Relaxed crystal structures

Ba2Mn2O5 (Ama2), relaxed in r2SCAN+U:
{"group": "Ama2", "cell": {"a": 9.346, "b": 9.857, "c": 5.759}, "sites": [["Ba", "4a", 0, 0, 0.48], ["Ba", "4b", 0.25, 0.3338, 0.4984], ["Mn", "8c", 0.1089, 0.1678, 0.0076], ["O", "4a", 0, 0, 0.9885], ["O", "4b", 0.25, 0.0879, 0.2211], ["O", "4b", 0.25, 0.309, 0.9912], ["O", "8c", 0.9825, 0.2647, 0.2415]]}

Ba2Mn2O5 (Cmcm), relaxed in r2SCAN+U:
{"group": "Cmcm", "cell": {"a": 5.623, "b": 9.987, "c": 9.417}, "sites": [["Ba", "4a", 0, 0, 0], ["Ba", "4c", 0, 0.3335, 0.25], ["Mn", "8f", 0, 0.6646, 0.1084], ["O", "4b", 0, 0.5, 0], ["O", "8d", 0.25, 0.25, 0], ["O", "8g", 0.2241, 0.6083, 0.25]]}
